Relaxed surfaces of Y2PtZn16 (R3m)

Miller indices refer to the conventional cell with roughly a = 9.0 Å, c = 13.2 Å. A slab's termination, or an adsorbate's site, needn't be the most stable one. Unless it was free, the lattice is the bulk crystal's, which may come from another functional.

A (0001) slab (2 Pt, 4 Y and 32 Zn atoms), relaxed in RPBE with the first 18 atoms held:
38
Lattice="9.0683 0 0 -4.5342 7.8534 0 0 0 22.8536" pbc="T T F"
Zn 0 2.667 9.692
Zn -2.224 6.52 9.692
Zn 2.224 6.52 9.692
Zn 2.243 1.295 9.88
Zn 6.825 1.295 9.88
Zn 4.534 5.263 9.88
Zn -2.189 3.972 10.099
Zn 2.189 3.972 10.099
Zn 0 7.763 10.099
Pt 0 0 10.757
Zn -1.322 2.298 12.097
Zn 1.322 2.298 12.097
Y 0 5.236 12.134
Zn -3.205 5.559 12.097
Zn 3.205 5.559 12.097
Zn -1.883 7.85 12.097
Zn 1.883 7.85 12.097
Y 4.534 2.618 12.161
Zn 3.22 0.265 7.532
Zn 5.848 0.265 7.532
Zn 1.84 2.656 7.532
Zn 7.229 2.656 7.532
Zn 3.154 4.932 7.532
Zn 5.915 4.932 7.532
Y 0 0 7.945
Y 0 5.236 7.962
Zn 4.534 2.618 8.789
Zn -2.258 3.932 14.252
Zn 2.258 3.932 14.252
Zn 0 7.843 14.252
Zn 2.344 1.353 14.396
Zn 6.725 1.353 14.396
Zn 4.534 5.147 14.396
Zn 0 0 14.6
Zn 0 2.629 14.68
Zn -2.257 6.539 14.68
Zn 2.257 6.539 14.68
Pt 0 5.236 14.821

A (0001) slab (2 Pt, 4 Y and 32 Zn atoms), relaxed in RPBE with the first 19 atoms held:
38
Lattice="9.0683 0 0 -4.5342 7.8534 0 0 0 22.8536" pbc="T T F"
Zn 3.22 0.265 6.282
Zn 5.848 0.265 6.282
Zn 1.84 2.656 6.282
Zn 7.229 2.656 6.282
Zn 3.154 4.932 6.282
Zn 5.915 4.932 6.282
Y 0 0 6.695
Y 0 5.236 6.712
Zn 4.534 2.618 7.539
Zn 0 2.667 8.442
Zn -2.224 6.52 8.442
Zn 2.224 6.52 8.442
Zn 2.243 1.295 8.63
Zn 6.825 1.295 8.63
Zn 4.534 5.263 8.63
Zn -2.189 3.972 8.849
Zn 2.189 3.972 8.849
Zn 0 7.763 8.849
Pt 0 0 9.507
Zn -1.301 2.297 10.861
Zn 1.301 2.297 10.861
Y 0 5.236 10.858
Zn -3.195 5.579 10.861
Zn 3.195 5.579 10.861
Zn -1.895 7.832 10.861
Zn 1.895 7.832 10.861
Y 4.534 2.618 11.108
Zn -2.254 3.934 13.03
Zn 2.254 3.934 13.03
Zn 0 7.838 13.03
Zn 2.337 1.349 13.167
Zn 6.732 1.349 13.167
Zn 4.534 5.155 13.167
Zn 0 0 13.406
Zn 0 2.628 13.464
Zn -2.258 6.539 13.464
Zn 2.258 6.539 13.464
Pt 0 5.236 13.557

A (0001) slab (2 Pt, 4 Y and 32 Zn atoms), relaxed in RPBE with the first 19 atoms held:
38
Lattice="9.0683 0 0 -4.5342 7.8534 0 0 0 22.8536" pbc="T T F"
Pt 0 5.236 6.782
Zn 0 2.629 6.923
Zn -2.257 6.539 6.923
Zn 2.257 6.539 6.923
Zn 0 0 7.003
Zn 2.344 1.353 7.207
Zn 6.725 1.353 7.207
Zn 4.534 5.147 7.207
Zn -2.258 3.932 7.351
Zn 2.258 3.932 7.351
Zn 0 7.843 7.351
Y 4.534 2.618 9.443
Zn -1.322 2.298 9.507
Zn 1.322 2.298 9.507
Y 0 5.236 9.47
Zn -3.205 5.559 9.507
Zn 3.205 5.559 9.507
Zn -1.883 7.85 9.507
Zn 1.883 7.85 9.507
Pt 0 0 10.834
Zn -2.215 3.957 11.455
Zn 2.215 3.957 11.455
Zn 0 7.793 11.455
Zn 2.314 1.336 11.771
Zn 6.755 1.336 11.771
Zn 4.534 5.182 11.771
Zn 0 2.662 11.92
Zn -2.229 6.523 11.92
Zn 2.229 6.523 11.92
Zn 4.534 2.618 12.884
Y 0 0 13.636
Y 0 5.236 13.632
Zn 3.225 0.247 14.091
Zn 5.844 0.247 14.091
Zn 1.826 2.669 14.091
Zn 7.242 2.669 14.091
Zn 3.136 4.937 14.091
Zn 5.933 4.937 14.091

A (0001) slab with H added as an adsorbate (1 H, 2 Pt, 4 Y and 32 Zn atoms), relaxed in RPBE with the first 19 atoms held:
39
Lattice="9.0683 0 0 -4.5342 7.8534 0 0 0 22.8536" pbc="T T F"
Pt 0 5.236 6.782
Zn 0 2.629 6.923
Zn -2.257 6.539 6.923
Zn 2.257 6.539 6.923
Zn 0 0 7.003
Zn 2.344 1.353 7.207
Zn 6.725 1.353 7.207
Zn 4.534 5.147 7.207
Zn -2.258 3.932 7.351
Zn 2.258 3.932 7.351
Zn 0 7.843 7.351
Y 4.534 2.618 9.443
Zn -1.322 2.298 9.507
Zn 1.322 2.298 9.507
Y 0 5.236 9.47
Zn -3.205 5.559 9.507
Zn 3.205 5.559 9.507
Zn -1.883 7.85 9.507
Zn 1.883 7.85 9.507
Pt 4.498 7.832 10.828
Zn -2.218 3.955 11.519
Zn 2.229 3.953 11.479
Zn 0.004 7.807 11.479
Zn 2.32 1.34 11.752
Zn 6.754 1.334 11.799
Zn 4.532 5.182 11.799
Zn 0.003 2.633 11.936
Zn -2.252 6.54 11.936
Zn 2.232 6.524 11.954
Zn 4.506 2.602 12.817
Y 0.041 0.024 13.723
Y -0.014 5.227 13.65
Zn 3.269 0.134 14.122
Zn 1.751 2.764 14.122
Zn 5.894 0.243 14.173
Zn 7.246 2.662 14.157
Zn 5.928 4.944 14.157
Zn 3.157 4.983 14.173
H 1.826 1.054 14.849

A (0001) slab with H added as an adsorbate (1 H, 2 Pt, 4 Y and 32 Zn atoms), relaxed in RPBE with the first 19 atoms held:
39
Lattice="9.0683 0 0 -4.5342 7.8534 0 0 0 22.8536" pbc="T T F"
Pt 0 5.236 6.782
Zn 0 2.629 6.923
Zn -2.257 6.539 6.923
Zn 2.257 6.539 6.923
Zn 0 0 7.003
Zn 2.344 1.353 7.207
Zn 6.725 1.353 7.207
Zn 4.534 5.147 7.207
Zn -2.258 3.932 7.351
Zn 2.258 3.932 7.351
Zn 0 7.843 7.351
Y 4.534 2.618 9.443
Zn -1.322 2.298 9.507
Zn 1.322 2.298 9.507
Y 0 5.236 9.47
Zn -3.205 5.559 9.507
Zn 3.205 5.559 9.507
Zn -1.883 7.85 9.507
Zn 1.883 7.85 9.507
Pt 9.057 0.007 10.823
Zn -2.225 3.95 11.534
Zn 2.241 3.942 11.502
Zn 0.001 7.806 11.534
Zn 2.291 1.321 11.821
Zn 6.787 1.317 11.794
Zn 4.536 5.209 11.821
Zn -2.225 6.52 11.768
Zn 0.004 2.677 11.933
Zn 2.218 6.511 11.933
Zn 4.541 2.614 12.769
Y -0.101 5.294 13.684
Y -4.439 7.799 13.695
Zn 1.748 2.702 14.147
Zn 3.068 4.989 14.147
Zn 5.917 0.223 14.156
Zn 3.273 0.357 14.15
Zn 7.299 2.618 14.156
Zn 5.861 4.841 14.15
H -2.235 6.526 14.546

A (0001) slab with H added as an adsorbate (1 H, 2 Pt, 4 Y and 32 Zn atoms), relaxed in RPBE with the first 19 atoms held:
39
Lattice="9.0683 0 0 -4.5342 7.8534 0 0 0 22.8536" pbc="T T F"
Zn 3.22 0.265 6.282
Zn 5.848 0.265 6.282
Zn 1.84 2.656 6.282
Zn 7.229 2.656 6.282
Zn 3.154 4.932 6.282
Zn 5.915 4.932 6.282
Y 0 0 6.695
Y 0 5.236 6.712
Zn 4.534 2.618 7.539
Zn 0 2.667 8.442
Zn -2.224 6.52 8.442
Zn 2.224 6.52 8.442
Zn 2.243 1.295 8.63
Zn 6.825 1.295 8.63
Zn 4.534 5.263 8.63
Zn -2.189 3.972 8.849
Zn 2.189 3.972 8.849
Zn 0 7.763 8.849
Pt 0 0 9.507
Zn -1.285 2.284 10.878
Zn 1.32 2.304 10.892
Y 0.002 5.234 10.866
Zn -3.19 5.567 10.861
Zn 3.199 5.558 10.892
Zn -1.882 7.833 10.861
Zn 1.914 7.824 10.878
Y 4.568 2.598 11.124
Zn -2.188 3.912 13.027
Zn 2.388 3.857 12.95
Zn 0.053 7.792 13.027
Zn 2.382 1.286 13.179
Zn 6.765 1.33 13.201
Zn 4.611 5.148 13.179
Zn -2.156 6.48 13.367
Zn 0.016 2.562 13.5
Zn 2.323 6.559 13.5
Zn -4.444 7.802 13.524
Pt 0.099 5.178 13.686
H 1.354 4.454 14.501

A (0001) slab with OH added as an adsorbate (1 H, 1 O, 2 Pt, 4 Y and 32 Zn atoms), relaxed in RPBE with the first 19 atoms held:
40
Lattice="9.0683 0 0 -4.5342 7.8534 0 0 0 22.8536" pbc="T T F"
Pt 0 5.236 6.782
Zn 0 2.629 6.923
Zn -2.257 6.539 6.923
Zn 2.257 6.539 6.923
Zn 0 0 7.003
Zn 2.344 1.353 7.207
Zn 6.725 1.353 7.207
Zn 4.534 5.147 7.207
Zn -2.258 3.932 7.351
Zn 2.258 3.932 7.351
Zn 0 7.843 7.351
Y 4.534 2.618 9.443
Zn -1.322 2.298 9.507
Zn 1.322 2.298 9.507
Y 0 5.236 9.47
Zn -3.205 5.559 9.507
Zn 3.205 5.559 9.507
Zn -1.883 7.85 9.507
Zn 1.883 7.85 9.507
Pt -4.528 7.85 10.832
Zn -2.216 3.975 11.422
Zn -0.017 7.784 11.423
Zn 2.227 3.949 11.469
Zn 2.317 1.322 11.803
Zn 6.739 1.344 11.776
Zn 4.548 5.185 11.803
Zn -2.253 6.536 11.932
Zn 0 2.631 11.953
Zn 2.254 6.537 11.952
Zn 4.547 2.609 12.8
Y 0.011 5.228 13.605
Y 9.004 0.035 13.766
Zn 5.622 0.209 14.056
Zn 1.87 2.659 14.119
Zn 7.163 2.877 14.054
Zn 3.166 4.904 14.119
Zn 3.053 0.16 14.215
Zn 5.922 5.127 14.214
O 7.461 0.924 15.172
H 7.387 0.97 16.138

A (0001) slab with OH added as an adsorbate (1 H, 1 O, 2 Pt, 4 Y and 32 Zn atoms), relaxed in RPBE with the first 19 atoms held:
40
Lattice="9.0683 0 0 -4.5342 7.8534 0 0 0 22.8536" pbc="T T F"
Pt 0 5.236 6.782
Zn 0 2.629 6.923
Zn -2.257 6.539 6.923
Zn 2.257 6.539 6.923
Zn 0 0 7.003
Zn 2.344 1.353 7.207
Zn 6.725 1.353 7.207
Zn 4.534 5.147 7.207
Zn -2.258 3.932 7.351
Zn 2.258 3.932 7.351
Zn 0 7.843 7.351
Y 4.534 2.618 9.443
Zn -1.322 2.298 9.507
Zn 1.322 2.298 9.507
Y 0 5.236 9.47
Zn -3.205 5.559 9.507
Zn 3.205 5.559 9.507
Zn -1.883 7.85 9.507
Zn 1.883 7.85 9.507
Pt 0 0 10.898
Zn -2.201 3.965 11.429
Zn 2.201 3.965 11.429
Zn 0 7.778 11.429
Zn 2.284 1.319 11.798
Zn 6.785 1.319 11.798
Zn 4.534 5.216 11.798
Zn 0 2.63 11.959
Zn -2.256 6.538 11.959
Zn 2.256 6.538 11.959
Zn 4.534 2.618 12.774
Y 0 5.236 13.624
Y 0 0 13.988
Zn 3.261 0.257 14.07
Zn 5.807 0.257 14.07
Zn 1.853 2.696 14.07
Zn 7.215 2.696 14.07
Zn 3.126 4.9 14.07
Zn 5.942 4.9 14.07
O 0 0 16.007
H 0 0 16.97

A (10-11) slab (2 Pt, 4 Y and 32 Zn atoms), relaxed in RPBE with the first 13 atoms held:
38
Lattice="6.8693 0 0 -0.8836 6.8122 0 0 0 27.8479" pbc="T T F"
Zn 1.161 3.255 12
Zn 2.907 5.242 12
Y 5.991 0.772 12.308
Zn 2.52 0.907 12.428
Zn 5.41 4.196 12.428
Zn 0.723 5.401 13.43
Zn -0.201 3.138 14.418
Zn 2.848 6.608 14.418
Y 3.13 3.286 14.55
Zn 1.161 0.749 14.81
Zn 5.393 5.564 14.81
Zn 5.41 1.282 15.696
Pt 1.143 5.032 16.107
Zn 0.729 2.507 7.646
Zn 3.593 5.767 7.646
Zn -0.556 4.752 7.94
Zn 1.201 6.752 7.94
Y 4.019 2.504 7.981
Zn 6.343 0.463 8.747
Pt 2.037 4.246 9.21
Zn 3.816 0.224 10.046
Zn 1.577 1.598 10.029
Zn 6.255 2.999 10.046
Zn 4.604 5.043 10.029
Zn 0.308 5.765 10.643
Zn 3.699 2.785 11.092
Zn 2.891 0.94 16.816
Zn 0.746 2.454 16.807
Zn 5.426 3.824 16.816
Zn 3.648 5.757 16.807
Zn -0.62 6.581 17.29
Zn 2.888 3.498 17.955
Y 5.171 1.492 18.878
Zn 0.297 3.995 18.987
Zn 2.062 6.004 18.987
Zn 1.656 1.643 19.29
Zn 4.57 4.959 19.29
Zn -0.342 6.336 20.005

A (10-11) slab (2 Pt, 4 Y and 32 Zn atoms), relaxed in RPBE with the first 19 atoms held:
38
Lattice="6.8693 0 0 -0.8836 6.8122 0 0 0 27.8479" pbc="T T F"
Zn 0.729 2.507 6.396
Zn 3.593 5.767 6.396
Y 4.019 2.504 6.731
Zn -0.556 4.752 6.69
Zn 1.201 6.752 6.69
Zn 6.343 0.463 7.497
Pt 2.037 4.246 7.96
Zn 3.816 0.224 8.796
Zn 1.577 1.598 8.779
Zn 6.255 2.999 8.796
Zn 4.604 5.043 8.779
Zn 0.308 5.765 9.393
Zn 3.699 2.785 9.842
Zn 1.161 3.255 10.75
Zn 2.907 5.242 10.75
Y 5.991 0.772 11.058
Zn 2.52 0.907 11.178
Zn 5.41 4.196 11.178
Zn 0.723 5.401 12.18
Zn -0.189 3.152 13.177
Zn 2.836 6.595 13.177
Y 3.143 3.274 13.284
Zn 1.157 0.784 13.507
Zn 5.357 5.564 13.507
Zn 5.408 1.284 14.418
Pt 1.21 4.973 14.896
Zn 2.895 0.904 15.546
Zn 5.461 3.825 15.546
Zn 0.755 2.412 15.562
Zn 3.691 5.753 15.562
Zn -0.593 6.557 15.985
Zn 2.925 3.466 16.677
Y 5.197 1.469 17.609
Zn 0.33 3.964 17.732
Zn 2.098 5.975 17.732
Zn 1.702 1.615 18.029
Zn 4.603 4.917 18.029
Zn -0.313 6.311 18.723

A (10-11) slab with H added as an adsorbate (1 H, 2 Pt, 4 Y and 32 Zn atoms), relaxed in RPBE with the first 19 atoms held:
39
Lattice="6.8693 0 0 -0.8836 6.8122 0 0 0 27.8479" pbc="T T F"
Zn -0.342 6.336 6.593
Zn 1.656 1.643 7.308
Zn 4.57 4.959 7.308
Zn 0.297 3.995 7.611
Zn 2.062 6.004 7.611
Y 5.171 1.492 7.72
Zn 2.888 3.498 8.643
Zn -0.62 6.581 9.307
Zn 2.891 0.94 9.782
Zn 0.746 2.454 9.791
Zn 5.426 3.824 9.782
Zn 3.648 5.757 9.791
Pt 1.143 5.032 10.491
Zn 5.41 1.282 10.902
Zn 1.161 0.749 11.788
Zn 5.393 5.564 11.788
Y 3.13 3.286 12.048
Zn -0.201 3.138 12.18
Zn 2.848 6.608 12.18
Zn 0.728 5.398 13.163
Y 5.955 0.817 14.23
Zn 2.428 0.928 14.173
Zn 5.423 4.214 14.19
Zn 2.957 5.259 14.544
Zn 1.108 3.263 14.638
Zn 3.772 2.73 15.492
Zn 0.217 5.818 15.867
Zn 3.742 0.225 16.549
Zn 4.65 5.057 16.605
Zn 1.501 1.613 16.666
Pt 2.103 4.265 16.973
Zn -0.415 3.263 17.181
Zn 6.202 0.641 17.794
Zn 0.961 6.54 18.514
Y 3.754 2.613 18.703
Zn 3.409 5.88 18.934
Zn 5.775 5.059 19.235
Zn 1.215 4.104 19.481
H 2.188 2.994 20.257

A (10-11) slab with H added as an adsorbate (1 H, 2 Pt, 4 Y and 32 Zn atoms), relaxed in RPBE with the first 19 atoms held:
39
Lattice="6.8693 0 0 -0.8836 6.8122 0 0 0 27.8479" pbc="T T F"
Zn -0.342 6.336 6.593
Zn 1.656 1.643 7.308
Zn 4.57 4.959 7.308
Zn 0.297 3.995 7.611
Zn 2.062 6.004 7.611
Y 5.171 1.492 7.72
Zn 2.888 3.498 8.643
Zn -0.62 6.581 9.307
Zn 2.891 0.94 9.782
Zn 0.746 2.454 9.791
Zn 5.426 3.824 9.782
Zn 3.648 5.757 9.791
Pt 1.143 5.032 10.491
Zn 5.41 1.282 10.902
Zn 1.161 0.749 11.788
Zn 5.393 5.564 11.788
Y 3.13 3.286 12.048
Zn -0.201 3.138 12.18
Zn 2.848 6.608 12.18
Zn 0.722 5.396 13.181
Zn 5.404 4.2 14.131
Zn 2.48 0.917 14.162
Y 6.016 0.78 14.3
Zn 1.162 3.277 14.645
Zn 2.922 5.26 14.578
Zn 3.703 2.801 15.504
Zn 0.312 5.762 15.931
Zn 3.815 0.224 16.497
Zn 6.235 3.027 16.549
Zn 4.609 5.065 16.546
Zn 1.608 1.629 16.621
Pt 2.061 4.293 17.416
Zn 6.359 0.481 17.797
Y 4.015 2.435 18.632
Zn 1.182 6.667 18.587
Zn 6.243 4.784 18.722
Zn 0.638 2.588 18.911
Zn 3.669 5.699 18.971
H 3.426 0.407 19.655

A (10-11) slab with H added as an adsorbate (1 H, 2 Pt, 4 Y and 32 Zn atoms), relaxed in RPBE with the first 19 atoms held:
39
Lattice="6.8693 0 0 -0.8836 6.8122 0 0 0 27.8479" pbc="T T F"
Zn 0.729 2.507 6.396
Zn 3.593 5.767 6.396
Y 4.019 2.504 6.731
Zn -0.556 4.752 6.69
Zn 1.201 6.752 6.69
Zn 6.343 0.463 7.497
Pt 2.037 4.246 7.96
Zn 3.816 0.224 8.796
Zn 1.577 1.598 8.779
Zn 6.255 2.999 8.796
Zn 4.604 5.043 8.779
Zn 0.308 5.765 9.393
Zn 3.699 2.785 9.842
Zn 1.161 3.255 10.75
Zn 2.907 5.242 10.75
Y 5.991 0.772 11.058
Zn 2.52 0.907 11.178
Zn 5.41 4.196 11.178
Zn 0.723 5.401 12.18
Zn -0.179 3.143 13.173
Zn 2.845 6.586 13.174
Y 3.126 3.29 13.286
Zn 1.146 0.764 13.533
Zn 5.374 5.578 13.534
Zn 5.405 1.287 14.429
Pt 1.177 4.998 14.885
Zn 2.911 0.923 15.502
Zn 5.441 3.807 15.5
Zn 0.731 2.426 15.575
Zn 3.671 5.778 15.578
Zn -0.601 6.568 16.054
Zn 2.866 3.519 16.616
Y 5.205 1.461 17.681
Zn 0.294 3.993 17.731
Zn 2.056 5.999 17.732
Zn 1.835 1.602 17.942
Zn 4.628 4.791 17.94
Zn -0.368 6.353 18.744
H 6.239 0.557 19.464

A (10-11) slab with H added as an adsorbate (1 H, 2 Pt, 4 Y and 32 Zn atoms), relaxed in RPBE with the first 19 atoms held:
39
Lattice="6.8693 0 0 -0.8836 6.8122 0 0 0 27.8479" pbc="T T F"
Zn -0.342 6.336 6.593
Zn 1.656 1.643 7.308
Zn 4.57 4.959 7.308
Zn 0.297 3.995 7.611
Zn 2.062 6.004 7.611
Y 5.171 1.492 7.72
Zn 2.888 3.498 8.643
Zn -0.62 6.581 9.307
Zn 2.891 0.94 9.782
Zn 0.746 2.454 9.791
Zn 5.426 3.824 9.782
Zn 3.648 5.757 9.791
Pt 1.143 5.032 10.491
Zn 5.41 1.282 10.902
Zn 1.161 0.749 11.788
Zn 5.393 5.564 11.788
Y 3.13 3.286 12.048
Zn -0.201 3.138 12.18
Zn 2.848 6.608 12.18
Zn 0.714 5.408 13.183
Zn 2.467 0.898 14.179
Zn 5.413 4.25 14.179
Y 5.958 0.801 14.292
Zn 1.142 3.211 14.537
Zn 2.948 5.266 14.537
Zn 3.766 2.727 15.456
Zn 0.196 5.863 15.967
Zn 3.671 0.14 16.694
Zn 1.562 1.631 16.671
Zn 6.319 3.154 16.694
Zn 4.569 5.054 16.671
Pt 2.032 4.25 16.894
Zn 6.212 0.578 17.762
Y 3.917 2.594 18.654
Zn 1.806 0.165 18.931
Zn 6.055 5 18.931
Zn 0.943 3.079 19.131
Zn 3.054 5.481 19.131
H 2.625 3.729 20.012

A (10-11) slab (2 Pt, 4 Y and 32 Zn atoms), relaxed in RPBE with the first 19 atoms held:
38
Lattice="6.8693 0 0 -0.8836 6.8122 0 0 0 27.8479" pbc="T T F"
Zn -0.342 6.336 6.593
Zn 1.656 1.643 7.308
Zn 4.57 4.959 7.308
Zn 0.297 3.995 7.611
Zn 2.062 6.004 7.611
Y 5.171 1.492 7.72
Zn 2.888 3.498 8.643
Zn -0.62 6.581 9.307
Zn 2.891 0.94 9.782
Zn 0.746 2.454 9.791
Zn 5.426 3.824 9.782
Zn 3.648 5.757 9.791
Pt 1.143 5.032 10.491
Zn 5.41 1.282 10.902
Zn 1.161 0.749 11.788
Zn 5.393 5.564 11.788
Y 3.13 3.286 12.048
Zn -0.201 3.138 12.18
Zn 2.848 6.608 12.18
Zn 0.727 5.397 13.181
Zn 2.484 0.907 14.146
Zn 5.405 4.229 14.146
Y 6.001 0.762 14.289
Zn 1.143 3.26 14.61
Zn 2.902 5.255 14.606
Zn 3.695 2.784 15.479
Zn 0.305 5.765 15.945
Zn 3.829 0.228 16.542
Zn 6.246 2.985 16.538
Zn 1.588 1.593 16.563
Zn 4.606 5.031 16.556
Pt 2.034 4.24 17.359
Zn 6.354 0.448 17.816
Y 4.02 2.497 18.592
Zn -0.547 4.742 18.649
Zn 1.213 6.731 18.643
Zn 0.739 2.5 18.937
Zn 3.608 5.733 18.939

A (10-11) slab (2 Pt, 4 Y and 32 Zn atoms), relaxed in r2SCAN+rVV10 with the first 13 atoms held:
38
Lattice="6.6694 0 0 -0.8487 6.6152 0 0 0 27.466" pbc="T T F"
Zn 1.139 3.157 11.862
Zn 2.834 5.083 11.862
Y 5.817 0.75 12.172
Zn 2.456 0.856 12.267
Zn 5.284 4.07 12.267
Zn 0.714 5.24 13.243
Zn -0.184 3.047 14.223
Zn 2.775 6.41 14.223
Y 3.073 3.164 14.327
Zn 1.139 0.714 14.598
Zn 5.257 5.394 14.598
Zn 5.284 1.219 15.46
Pt 1.115 4.887 15.865
Zn 0.69 2.393 7.686
Zn 3.535 5.627 7.686
Y 3.922 2.417 7.897
Zn -0.517 4.612 7.974
Zn 1.18 6.541 7.974
Zn 6.185 0.426 8.781
Pt 1.967 4.138 9.16
Zn 3.711 0.211 9.971
Zn 1.542 1.549 9.968
Zn 6.083 2.907 9.971
Zn 4.481 4.888 9.968
Zn 0.302 5.603 10.572
Zn 3.597 2.704 10.979
Zn 2.838 0.906 16.535
Zn 0.744 2.352 16.521
Zn 5.283 3.685 16.535
Zn 3.583 5.578 16.521
Zn -0.601 6.397 17.005
Zn 2.82 3.387 17.629
Y 5.028 1.444 18.624
Zn 0.328 3.864 18.575
Zn 2.03 5.798 18.575
Zn 1.625 1.55 18.878
Zn 4.49 4.806 18.878
Zn -0.261 6.098 19.601

A (12-32) slab (4 Pt, 8 Y and 64 Zn atoms), relaxed in r2SCAN+rVV10 with the first 30 atoms held:
76
Lattice="10.0141 0 0 1.1305 10.9929 0 0 0 25.6668" pbc="T T F"
Zn 9.63 6.416 10.94
Zn 3.729 2.273 11.121
Zn 8.736 2.173 11.196
Zn 4.642 10.466 11.156
Zn 1.23 1.244 11.384
Y 4.79 5.221 11.493
Zn 10.195 10.687 11.453
Zn 8.502 8.588 11.707
Zn 0.997 8.302 11.92
Zn 6.005 8.283 11.934
Zn 3.495 7.997 12.148
Y 6.142 0.4 12.4
Zn 1.845 5.898 12.401
Zn 9.63 4.35 12.481
Zn 2.151 3.422 12.705
Zn 7.158 3.363 12.748
Pt 7.398 6.14 12.726
Zn 2.361 10.18 12.919
Zn 2.926 1.041 13.258
Zn 4.623 2.884 13.574
Zn 9.65 6.934 13.79
Zn 4.859 9.634 13.83
Zn 9.866 9.734 13.755
Zn 7.368 8.705 14.019
Y 9.797 1.689 14.127
Zn 5.188 7.156 14.087
Zn 3.495 5.057 14.341
Zn 0.997 4.752 14.569
Zn 6.005 4.771 14.555
Zn 8.502 4.466 14.782
Zn 1.16 6.267 7.844
Zn 2.779 8.163 8.05
Zn 8.881 5.52 8.427
Zn 3.566 5.554 8.482
Zn 4.551 9.855 8.6
Zn 8.415 2.963 8.665
Zn 4.053 3.192 8.793
Zn 6.14 4.915 8.753
Y 9.856 8.734 8.949
Zn 2.403 1.141 9.048
Zn 9.89 0.852 9.099
Zn 4.933 0.784 9.221
Zn 7.43 0.501 9.438
Zn 4.903 7.544 9.452
Zn 6.906 9.482 9.702
Y 1.149 3.911 9.817
Zn 7.321 7.004 9.938
Pt 2.318 9.776 10.059
Zn 6.198 2.696 10.241
Zn 2.266 6.909 10.197
Zn 7.863 4.595 10.651
Y 2.246 7.846 15
Zn 4.652 0.841 15.136
Zn 6.831 2.392 15.1
Zn 3.235 10.83 15.325
Zn 8.269 10.92 15.292
Pt 2.38 2.638 15.427
Zn 7.342 6.653 15.575
Zn 9.181 8.391 15.787
Zn 10.768 10.387 16.178
Zn 4.638 3.368 16.518
Zn 4.895 6.041 16.565
Zn 10.141 3.544 16.745
Zn 2.461 5.024 16.718
Zn 9.939 6.022 16.714
Y 5.94 9.19 16.78
Zn 8.438 1.528 17.133
Zn 0.952 1.277 17.17
Zn 3.425 0.994 17.36
Zn 5.97 1.202 17.469
Y 7.317 4.35 17.505
Zn 2.935 9.874 17.659
Pt 8.572 10.013 17.698
Zn 3.226 7.399 17.765
Zn 10.755 8.369 17.803
Zn 8.207 7.465 18.01

A (11-20) slab (3 Pt, 6 Y and 48 Zn atoms), relaxed in r2SCAN+rVV10 with the first 21 atoms held:
57
Lattice="6.6694 0 0 1.6975 9.8692 0 0 0 28.5112" pbc="T T F"
Zn 6.384 0.15 12.05
Zn 2.986 3.031 12.056
Zn 5.53 6.528 12.601
Zn 3.046 5.592 12.933
Zn 1.385 7.479 12.907
Zn 2.197 0.657 13.006
Zn 0.537 2.544 13.032
Zn 5.107 4.067 12.981
Zn 5.955 9.002 12.958
Zn 4.681 1.594 13.339
Zn 7.233 5.085 13.89
Zn 3.835 7.965 13.884
Y 0.004 0.004 15.173
Zn 3.365 0.147 15.173
Zn 6.004 3.084 15.173
Y 2.748 3.241 15.173
Pt 4.705 5.55 15.173
Zn 2.212 6.522 15.173
Zn 6.396 7.544 15.173
Zn 7.233 5.085 16.456
Zn 3.835 7.965 16.461
Zn 3.649 8.003 7.927
Zn 4.816 1.555 8.427
Zn 2.371 0.675 8.538
Zn 5.971 8.947 8.52
Zn 0.52 2.488 8.557
Zn 5.272 4.046 8.586
Zn 3.123 5.562 8.599
Zn 1.3 7.198 8.626
Zn 1.695 9.739 8.756
Zn 5.563 6.483 8.885
Zn 2.956 3.081 9.316
Zn 1.352 1.545 10.739
Zn 6.869 8.078 10.741
Pt 3.852 0.621 10.832
Y 0.865 4.93 10.754
Zn 4.258 5.073 10.771
Y 3.6 8.187 10.848
Zn 5.538 2.596 10.864
Zn 4.689 1.614 16.995
Zn 2.189 0.701 17.323
Zn 5.085 4.067 17.345
Zn 6.002 8.994 17.328
Zn 0.56 2.6 17.413
Zn 3.052 5.57 17.477
Zn 1.394 7.46 17.497
Zn 5.533 6.548 17.762
Zn 6.495 0.143 18.159
Zn 3.012 3.039 18.544
Pt 3.836 0.626 19.405
Y 7.506 5.013 19.485
Y 3.636 8.262 19.535
Zn 5.491 2.73 19.715
Zn 4.346 5.087 19.693
Zn 6.827 8.082 19.686
Zn 1.421 1.583 19.84
Zn 6.025 0.373 20.637

A (01-12) slab (3 Pt, 6 Y and 48 Zn atoms), relaxed in r2SCAN+rVV10 with the first 19 atoms held:
57
Lattice="6.6694 0 0 0 8.8114 0 0 0 29.1533" pbc="T T F"
Zn 4.435 2.141 12.585
Zn 6.094 4.406 12.65
Zn 4.435 6.671 12.585
Zn 5.637 0 13.125
Zn 1.986 3.117 13.071
Zn 1.986 5.694 13.071
Y 2.224 0 13.281
Zn 6.535 2.191 14.108
Zn 6.535 6.62 14.108
Y 4.12 4.406 14.979
Zn 4.409 1.283 15.125
Zn 0.759 4.406 15.122
Zn 4.409 7.528 15.125
Pt 0.266 0 15.591
Zn 1.926 2.239 15.633
Zn 1.926 6.572 15.633
Zn 2.76 0 16.562
Zn 6.111 2.572 16.569
Zn 6.111 6.24 16.569
Zn 5.121 2.053 7.808
Zn 5.121 6.759 7.808
Zn 0.35 0 7.938
Zn 2.798 1.27 8.076
Zn 6.188 4.406 8.107
Zn 2.798 7.542 8.076
Y 3.071 4.406 8.394
Zn 0.716 2.322 8.957
Zn 0.716 6.49 8.957
Y 4.922 0 10.123
Zn 1.651 0 10.231
Zn 5.265 3.134 10.252
Zn 5.265 5.677 10.252
Pt 1.112 4.406 10.617
Zn 2.759 2.203 10.657
Zn 2.759 6.609 10.657
Zn 0.31 1.846 11.571
Zn 0.31 6.965 11.571
Zn 3.606 4.406 11.681
Zn 5.255 0 17.588
Zn 3.566 2.256 17.566
Zn 3.566 6.555 17.566
Zn 1.134 1.275 17.997
Zn 1.134 7.537 17.997
Zn 4.707 4.406 18.114
Y 1.32 4.406 18.192
Zn 5.69 2.18 19.002
Zn 5.69 6.631 19.002
Y 3.345 0 19.885
Zn 6.647 0 20.295
Zn 3.576 3.115 20.284
Zn 3.576 5.697 20.284
Zn 1.245 2.123 20.508
Pt 5.969 4.406 20.522
Zn 1.245 6.689 20.508
Zn 1.652 4.406 21.298
Zn 5.506 2.034 21.477
Zn 5.506 6.777 21.477
